Relaxed structures from a DFT study of randomly placed Ti vacancies in Al2Ti (Cmmm); 6.2 per 100 lattice sites, or 19% of the Ti sites

They can include metastable forms, forms that only their symmetry keeps from distorting, and reference structures, such as a clean host or a free molecule. Many lattices were held, and may come from another functional. Learned potentials proposed many of the starting structures, and made any amorphous part.

A periodic cell (128 Al and 52 Ti atoms), relaxed in PBEsol with the lattice free:
180
Lattice="-1.9612 -5.977 11.7738 -13.7267 5.9867 0.005 -3.9174 -11.9695 -7.8561" pbc="T T T"
Al -9.815 -9.914 -5.877
Al -5.864 -9.896 -5.868
Al -11.753 -8.066 -5.882
Al -7.819 -8.042 -5.883
Al -13.714 -6.002 -5.866
Al -9.794 -6 -5.89
Al -17.638 -6.056 -5.828
Al -15.685 -3.915 -5.845
Ti -9.809 -4.106 -3.956
Al -5.859 -12.028 -3.936
Ti -7.827 -10.08 -3.949
Ti -3.911 -10.121 -3.94
Ti -13.673 -7.868 -3.907
Ti -9.798 -7.878 -3.908
Al -3.903 -6.163 -3.932
Al -15.71 -6.055 -3.928
Al -11.74 -6.02 -3.919
Al -7.779 -6.025 -3.95
Ti -13.686 -4.122 -3.925
Ti -11.785 -1.875 -3.894
Al -5.888 -14.038 -1.993
Al -7.849 -11.952 -1.979
Al -11.801 -11.876 -1.956
Al -9.79 -9.91 -1.969
Al -5.854 -9.887 -2.017
Al -11.764 -8.083 -1.954
Al -15.705 -8.04 -2.004
Al -7.802 -8.04 -1.997
Al -3.894 -8.016 -1.963
Al -17.645 -6.044 -2.04
Al -13.72 -5.99 -1.979
Al -9.775 -5.987 -1.982
Al -5.84 -6.05 -2.032
Al -1.973 -5.994 -1.98
Al -3.914 -3.953 -1.967
Al -15.68 -3.896 -2.004
Al -11.752 -3.903 -1.967
Al -7.828 -3.916 -2.011
Al -5.897 -2.063 -1.986
Al -13.733 -2.034 -1.965
Al -9.789 -2.044 -1.996
Al -11.765 0.052 -2.003
Al -13.715 2.059 -1.989
Al -13.747 -9.914 -1.944
Ti -3.908 -10.04 -0.06
Ti -7.85 -13.812 0.004
Al -5.852 -11.959 -0.046
Al -13.744 -11.927 -0.018
Al -9.866 -11.863 -0.016
Ti -15.747 -10.073 -0.003
Ti -7.791 -10.067 -0.015
Ti -17.635 -7.876 -0.02
Ti -13.757 -7.871 -0.033
Ti -9.789 -7.885 -0.041
Ti -5.871 -7.852 0.012
Al -15.695 -5.967 -0.045
Al -11.752 -6.022 -0.005
Al -7.83 -5.987 -0.034
Al -3.869 -5.899 -0.017
Ti -13.716 -4.093 -0.022
Ti -9.786 -4.092 -0.034
Ti -5.902 -4.099 -0.026
Ti -11.75 -1.876 0.023
Ti -7.863 -1.856 0.001
Ti -3.97 -1.894 0.019
Ti -15.638 -1.843 0.041
Al -9.801 0.03 -0.011
Al -5.903 0.016 -0.01
Al -1.958 -0.035 0.039
Al -13.747 0.094 0.005
Ti -11.747 1.894 -0.023
Ti -7.834 1.908 -0.046
Ti -13.718 4.085 0.02
Ti -9.78 4.083 0.003
Al -7.861 -15.893 1.949
Al -9.818 -14.006 1.928
Al -5.883 -14.03 1.945
Al -15.695 -12.004 1.919
Al -11.776 -11.895 1.914
Al -7.835 -11.928 1.948
Al -13.737 -9.915 1.939
Al -15.68 -8.044 1.941
Al -3.895 -8.026 1.944
Al -17.632 -5.96 1.94
Al -1.962 -5.92 1.945
Al -17.655 -9.915 1.97
Al -9.817 -9.88 1.957
Al -5.861 -9.894 1.955
Al -11.74 -8.062 1.954
Al -7.849 -8.043 1.962
Al -13.708 -5.978 1.96
Al -9.801 -6.035 1.983
Al -5.893 -5.969 1.956
Al -15.665 -3.906 1.97
Al -11.751 -3.921 1.966
Al -7.866 -3.921 1.958
Al -3.939 -3.914 1.964
Al -5.917 -2.054 1.964
Al -1.955 -2.085 1.999
Al -13.709 -2.035 1.987
Al -9.805 -2.032 1.97
Al -3.95 -0.013 1.984
Al -11.745 0.094 2.028
Al -7.865 0.086 2.007
Al -13.755 2.059 1.975
Al -9.8 2.063 1.986
Al -11.757 3.912 1.995
Ti -11.758 -13.866 3.908
Ti -7.88 -13.844 3.85
Al -17.641 -11.985 3.949
Al -13.734 -11.966 3.907
Al -5.867 -11.991 3.922
Al -9.801 -11.919 3.917
Ti -3.926 -10.088 3.932
Ti -13.744 -7.881 3.881
Ti -5.842 -7.868 3.88
Ti -17.599 -7.845 3.894
Al -15.666 -5.964 3.95
Al -3.946 -5.97 3.932
Ti -9.795 -4.089 3.934
Ti -5.936 -4.111 3.935
Ti -2.018 -4.118 3.948
Ti -15.71 -1.872 3.939
Ti -11.756 -1.862 3.937
Ti -7.848 -1.889 3.938
Ti -3.98 -1.888 3.945
Al -13.698 0.091 3.932
Ti -9.786 -16.075 3.952
Ti -5.862 -16.052 3.961
Ti -15.717 -10.068 3.96
Ti -11.786 -10.075 3.953
Ti -7.783 -10.066 3.958
Al -11.697 -6.086 3.955
Al -7.915 -6.098 3.961
Ti -13.699 -4.096 3.973
Al -5.968 0.105 3.96
Al -9.782 0.176 3.959
Al -5.877 -14.024 5.872
Al -7.808 -12.05 5.918
Al -13.729 -9.879 5.89
Al -9.788 -9.889 5.887
Al -5.872 -9.919 5.891
Al -15.694 -8.024 5.921
Al -11.767 -8.02 5.904
Al -7.827 -8.029 5.902
Al -3.931 -8.043 5.887
Al -9.79 -6.068 5.917
Al -17.652 -6.05 5.941
Al -13.707 -5.952 5.938
Al -5.9 -5.959 5.926
Al -1.992 -5.979 5.901
Al -11.754 -3.951 5.929
Al -15.659 -3.913 5.941
Al -7.835 -3.937 5.934
Al -3.978 -3.913 5.925
Al -13.714 -2.036 5.909
Al -9.826 -2.048 5.927
Al -5.917 -2.026 5.916
Al -11.762 0.022 5.882
Al -13.733 2.038 5.87
Ti -7.821 -10.09 7.81
Ti -3.942 -10.083 7.824
Al -11.752 -5.966 7.831
Al -7.838 -6.023 7.836
Ti -1.967 -4.1 7.847
Al -13.703 -0.085 7.849
Ti -5.837 -7.885 7.892
Al -15.693 -5.973 7.856
Al -3.993 -5.896 7.873
Ti -9.755 -4.106 7.865
Ti -15.755 -1.858 7.874
Ti -7.869 -1.844 7.858
Al -11.775 -3.926 9.749
Al -3.934 -8.05 9.848
Al -9.792 -6.033 9.75
Al -1.972 -5.976 9.826
Al -5.895 -5.94 9.803
Al -7.807 -3.915 9.772
Al -9.822 -2.054 9.76
Al -13.721 -2.041 9.799

A periodic cell (128 Al and 52 Ti atoms), relaxed in PBEsol with the lattice free:
180
Lattice="-9.8011 5.9858 -7.8407 -5.8764 5.9933 11.7615 7.8349 11.9713 -3.9131" pbc="T T T"
Al -3.955 15.913 -9.815
Al -1.986 17.983 -9.801
Ti -7.813 10.098 -7.84
Al -5.894 11.954 -7.836
Al -1.958 12.043 -7.821
Ti -3.988 13.857 -7.846
Ti -2.07 16.148 -7.831
Al -3.99 18.019 -7.848
Al -0.002 12.058 -5.953
Al -0.019 15.918 -5.957
Al -7.829 8.061 -5.861
Al -5.889 9.907 -5.854
Al -1.948 9.918 -5.863
Al -7.851 11.92 -5.861
Al -3.942 11.997 -5.867
Al -5.912 14.04 -5.88
Al 1.933 14.015 -5.94
Al -1.98 14.064 -5.921
Al -3.969 15.918 -5.873
Al -2.014 17.998 -5.883
Al -5.862 5.935 -5.774
Al -3.876 8.017 -5.789
Al -5.906 18.025 -5.847
Al -3.966 20.055 -5.844
Ti 0.053 10.11 -3.962
Ti 3.887 10.091 -3.952
Al 1.961 12.018 -3.981
Al 5.877 12.026 -3.979
Ti 3.93 13.905 -4.006
Ti 1.91 16.086 -3.983
Al -3.872 5.915 -3.911
Al -7.842 5.983 -3.917
Ti 1.967 7.836 -3.873
Ti -9.838 7.899 -3.938
Ti -5.874 7.886 -3.894
Ti -3.907 10.12 -3.948
Al -9.748 11.88 -3.909
Al -5.962 11.883 -3.9
Al -1.951 11.977 -3.943
Ti -7.854 13.856 -3.944
Ti -3.952 13.857 -3.887
Ti -0.031 13.885 -3.938
Ti -5.899 16.111 -3.915
Ti -1.984 16.099 -3.937
Al -3.99 18.067 -3.902
Al -1.962 2.073 -2.059
Al -5.85 5.924 -2.055
Al -3.904 3.934 -2.043
Al 0.011 3.913 -1.988
Al -1.941 5.938 -2.038
Al 1.953 5.895 -2.005
Al -3.855 8.016 -2.046
Al -0.045 8.01 -2.036
Al 3.906 8.04 -1.968
Al -7.838 8.067 -1.991
Al -9.785 9.918 -1.979
Al -5.873 9.906 -1.978
Al -1.938 9.895 -2.003
Al 1.941 9.904 -1.976
Al -7.834 11.899 -1.962
Al -3.939 11.947 -1.968
Al 0.007 11.984 -1.985
Al 3.893 12.005 -2.003
Al -5.915 14.021 -1.955
Al -1.975 14.057 -1.963
Al 1.946 14.073 -1.999
Al -7.826 15.909 -1.952
Al -3.946 15.92 -1.953
Al -0.021 15.927 -1.96
Al -5.879 18.02 -1.959
Al -7.836 20.02 -1.966
Al -9.765 14.022 -1.947
Al -1.971 17.996 -1.949
Al -3.924 20.046 -1.935
Al -5.88 21.909 -1.941
Al -3.859 5.883 -0.06
Ti -5.848 7.875 -0.05
Ti 0.063 1.912 -0.002
Al -0.053 5.883 -0.029
Al -7.84 6.023 -0.041
Ti -1.944 7.823 -0.021
Ti -9.781 7.901 -0.023
Ti 1.938 7.862 -0.031
Ti -3.876 10.042 -0.023
Ti -11.729 10.103 0.022
Ti -0.016 10.093 -0.016
Ti 3.902 10.104 -0.019
Al -9.686 11.849 -0.006
Al -5.943 11.851 -0.01
Al -1.974 11.973 -0.009
Al 1.945 11.997 -0.002
Ti -11.696 13.813 0.005
Ti -7.834 13.834 0.031
Ti -3.952 13.834 -0.031
Ti -0.015 13.873 -0.017
Ti 3.879 13.897 -0.013
Ti -9.757 16.084 0.004
Ti -2.004 16.096 0.023
Ti 1.945 16.083 0.042
Al -7.826 17.983 0.02
Ti -5.911 19.879 0.03
Ti -7.862 22.07 0.007
Ti -5.862 16.06 0.059
Al -3.931 18.009 0.052
Al 0.006 17.976 0.055
Al -1.973 2.106 1.916
Al -0.003 3.946 1.949
Al -3.922 3.952 1.925
Al -1.963 5.941 1.934
Al -5.865 5.99 1.94
Al -3.904 8.037 1.943
Al -5.878 9.919 1.946
Al -0.008 8.032 1.951
Al -7.818 8.068 1.953
Al -9.765 9.912 1.983
Al -1.956 9.902 1.965
Al 1.947 9.921 1.951
Al -7.811 11.915 1.966
Al -11.716 11.952 1.98
Al -3.937 12.007 1.976
Al -0.026 11.991 1.966
Al -9.776 14.023 1.975
Al -5.854 14.017 2
Al -1.997 14.038 1.963
Al 1.942 14.029 1.983
Al -11.738 15.89 1.951
Al -7.827 15.889 1.992
Al -3.935 15.904 2.01
Al -0.004 15.903 2.02
Al -9.796 17.957 1.971
Al -3.912 20.002 2.038
Al -7.844 20.052 2.021
Al -5.88 21.905 2.046
Al -5.891 18.043 2.053
Al -1.957 18.019 2.067
Ti -1.995 4.104 3.931
Al -3.92 5.994 3.942
Ti -5.856 7.908 3.937
Ti -7.82 10.076 3.947
Ti -3.913 10.106 3.915
Ti 0.013 10.098 3.911
Al -13.696 11.96 3.941
Al -2.032 12.03 3.926
Al 1.994 12.083 3.929
Ti -0.062 13.836 3.943
Ti -11.742 13.865 3.932
Ti -1.958 16.06 3.932
Al -3.935 18.02 3.925
Al 0.02 17.977 3.939
Ti -9.737 7.9 3.99
Ti -1.955 7.88 3.974
Ti -11.741 10.076 4.003
Al -9.774 11.96 3.984
Al -5.828 12.044 3.952
Ti -7.841 13.852 3.954
Ti -9.769 16.069 3.967
Ti -5.931 16.076 3.95
Al 0.01 15.905 5.84
Al -1.972 18.025 5.789
Al -3.946 3.948 5.926
Al -1.924 5.964 5.903
Al -3.903 8.065 5.926
Al -5.877 9.92 5.934
Al -1.953 9.914 5.903
Al -3.931 11.949 5.918
Al -0.017 11.974 5.882
Al -1.996 14.024 5.891
Al -3.93 15.896 5.851
Al -5.871 5.948 5.958
Al -7.821 8.059 5.99
Al -9.771 9.958 5.963
Al -7.803 11.937 5.98
Al -5.901 13.992 5.971
Al -1.991 11.903 7.842
Ti -0.008 13.87 7.84
Al -3.924 5.919 7.866
Ti -5.804 7.851 7.873
Al -5.873 11.814 7.857
Al -5.849 5.945 9.76
Al -3.877 8.049 9.798

A periodic cell (128 Al and 52 Ti atoms), relaxed in PBEsol with the lattice free:
180
Lattice="-1.9488 5.9882 -11.7654 -0.0207 -11.9679 -7.8361 -15.6997 -0.0292 0.0032" pbc="T T T"
Al -13.752 -5.956 -17.686
Al -9.813 -6.017 -17.652
Al -1.998 -5.999 -17.656
Al -15.737 -3.941 -17.68
Al -11.791 -3.935 -17.705
Al -5.92 -6.023 -17.638
Al -7.856 -3.931 -17.646
Al -3.954 -3.945 -17.629
Ti -13.746 -7.882 -15.651
Ti -9.784 -7.893 -15.655
Ti -1.982 -7.838 -15.665
Al -11.776 -6.025 -15.677
Al -15.76 -5.934 -15.715
Al -3.918 -5.91 -15.678
Ti -13.742 -4.131 -15.726
Ti -9.827 -4.13 -15.718
Ti -5.945 -4.131 -15.724
Ti -15.625 -1.92 -15.708
Ti -11.729 -1.905 -15.686
Al -1.975 -0.109 -15.69
Ti -5.948 -7.901 -15.619
Al -7.869 -5.998 -15.643
Ti -7.878 -1.924 -15.638
Al -1.979 -5.916 -13.764
Al -15.711 -3.944 -13.773
Al -3.948 -3.918 -13.751
Al -5.874 -2.105 -13.753
Al -1.95 -2.054 -13.755
Al -3.926 -0.061 -13.763
Al -7.841 0.011 -13.754
Al -9.798 2.021 -13.766
Al -5.893 2.037 -13.768
Al -15.724 -8.054 -13.72
Al -11.77 -8.079 -13.708
Al -7.865 -8.045 -13.66
Al -3.944 -8.034 -13.721
Al -13.75 -5.991 -13.728
Al -9.807 -5.929 -13.655
Al -5.912 -5.905 -13.672
Al -11.763 -3.96 -13.705
Al -7.872 -3.946 -13.698
Al -13.72 -2.106 -13.73
Al -9.81 -2.102 -13.695
Al -15.673 -0.039 -13.732
Al -11.779 -0.027 -13.73
Al -13.739 2.061 -13.717
Al -1.953 2.057 -13.705
Ti -13.753 -7.895 -11.767
Ti -5.846 -7.828 -11.783
Ti -2.01 -7.844 -11.757
Al -15.704 -6.019 -11.754
Al -3.973 -5.85 -11.761
Ti -13.757 -4.124 -11.757
Ti -1.911 -4.091 -11.78
Ti -15.666 -1.898 -11.761
Ti -11.794 -1.905 -11.773
Ti -3.898 -1.903 -11.779
Al -5.886 -0.071 -11.79
Al -13.718 -0.009 -11.752
Al -9.824 -0.027 -11.765
Al -1.951 0.008 -11.782
Ti -15.687 1.846 -11.777
Ti -7.83 1.84 -11.783
Ti -11.766 1.872 -11.795
Ti -3.947 1.858 -11.751
Ti -9.791 4.035 -11.767
Ti -13.703 4.1 -11.753
Ti -5.903 4.08 -11.787
Al -3.909 5.902 -11.756
Ti -9.839 -7.855 -11.746
Al -11.757 -5.944 -11.743
Al -7.846 -5.855 -11.748
Ti -7.874 -1.907 -11.709
Al -5.95 -9.944 -9.887
Al -7.835 -8.009 -9.853
Al -9.784 -9.941 -9.826
Al -2.006 -9.905 -9.78
Al -15.722 -8.076 -9.756
Al -11.775 -8.038 -9.774
Al -3.969 -8.031 -9.812
Al -1.992 -5.976 -9.788
Al -9.806 -5.913 -9.839
Al -5.886 -5.886 -9.836
Al -15.683 -3.966 -9.784
Al -11.777 -3.963 -9.805
Al -7.896 -3.944 -9.811
Al -3.906 -3.927 -9.804
Al -13.724 -2.081 -9.794
Al -9.846 -2.083 -9.796
Al -5.88 -2.125 -9.808
Al -1.94 -2.073 -9.806
Al -15.68 -0.01 -9.799
Al -11.774 0.039 -9.77
Al -7.863 -0.033 -9.789
Al -3.917 -0.025 -9.811
Al -9.826 2.029 -9.778
Al -5.88 2.037 -9.814
Al -13.714 2.058 -9.789
Al -1.96 2.085 -9.831
Al -15.701 3.923 -9.821
Al -11.762 3.899 -9.789
Al -7.841 3.88 -9.798
Al -3.927 3.922 -9.803
Al -13.761 -9.925 -9.708
Al -13.741 -6.07 -9.749
Al -9.838 -11.941 -7.859
Ti -9.691 -7.852 -7.872
Ti -5.929 -7.873 -7.888
Al -11.803 -6.099 -7.854
Al -7.761 -5.826 -7.852
Al -1.947 0.008 -7.856
Ti -15.718 1.889 -7.855
Ti -7.813 1.856 -7.855
Ti -3.928 1.872 -7.865
Al -13.781 -11.961 -7.816
Ti -15.812 -10.13 -7.823
Ti -7.83 -10.091 -7.826
Ti -3.989 -10.101 -7.839
Ti -2.054 -7.859 -7.824
Al -15.686 -6.11 -7.821
Al -4.029 -5.856 -7.821
Ti -13.765 -4.152 -7.816
Ti -9.871 -4.1 -7.787
Ti -1.919 -4.105 -7.834
Ti -7.851 -1.97 -7.845
Ti -15.687 -1.905 -7.833
Ti -11.769 -1.884 -7.829
Ti -3.905 -1.913 -7.847
Al -5.892 -0.073 -7.818
Al -13.688 0.07 -7.835
Al -9.85 0.053 -7.805
Al -15.708 -8.094 -5.882
Al -11.76 -8.069 -5.929
Al -7.834 -8.039 -5.885
Al -13.733 -6.079 -5.915
Al -9.795 -6.004 -5.892
Al -5.888 -5.934 -5.855
Al -15.691 -3.981 -5.864
Al -11.808 -3.947 -5.874
Al -13.733 -2.074 -5.874
Al -1.94 -2.083 -5.887
Al -15.687 0.001 -5.875
Al -3.914 -0.014 -5.882
Al -11.764 0.051 -5.88
Al -13.726 2.048 -5.876
Al -1.962 2.072 -5.88
Al -3.959 -8.036 -5.844
Al -1.992 -6.044 -5.832
Al -3.928 -3.954 -5.846
Al -7.849 -3.937 -5.838
Al -9.794 -2.055 -5.804
Al -5.92 -2.086 -5.823
Al -7.862 -0.029 -5.815
Al -9.777 2.006 -5.82
Al -5.915 2.014 -5.814
Ti -3.863 -1.916 -3.96
Al -11.784 -6.042 -3.943
Al -3.951 -5.995 -3.923
Al -7.808 -5.911 -3.921
Ti -9.911 -4.161 -3.918
Ti -13.741 -4.132 -3.899
Ti -1.913 -4.128 -3.9
Ti -15.672 -1.894 -3.917
Ti -11.803 -1.913 -3.907
Al -5.914 -0.077 -3.939
Al -13.741 -0.003 -3.872
Al -9.78 -0.019 -3.905
Al -1.94 -0.012 -3.909
Ti -15.72 1.876 -3.873
Ti -3.888 1.869 -3.917
Ti -11.826 1.881 -3.848
Al -9.774 -2.057 -2.027
Al -5.912 -2.069 -2.036
Al -7.852 -0.033 -2.034
Al -3.928 -0.03 -1.983
Al -13.757 -2.067 -1.902
Al -1.948 -2.083 -1.935
Al -15.719 -0.087 -1.889
Al -11.766 0.037 -1.892
Al -5.907 -0.042 -0.048
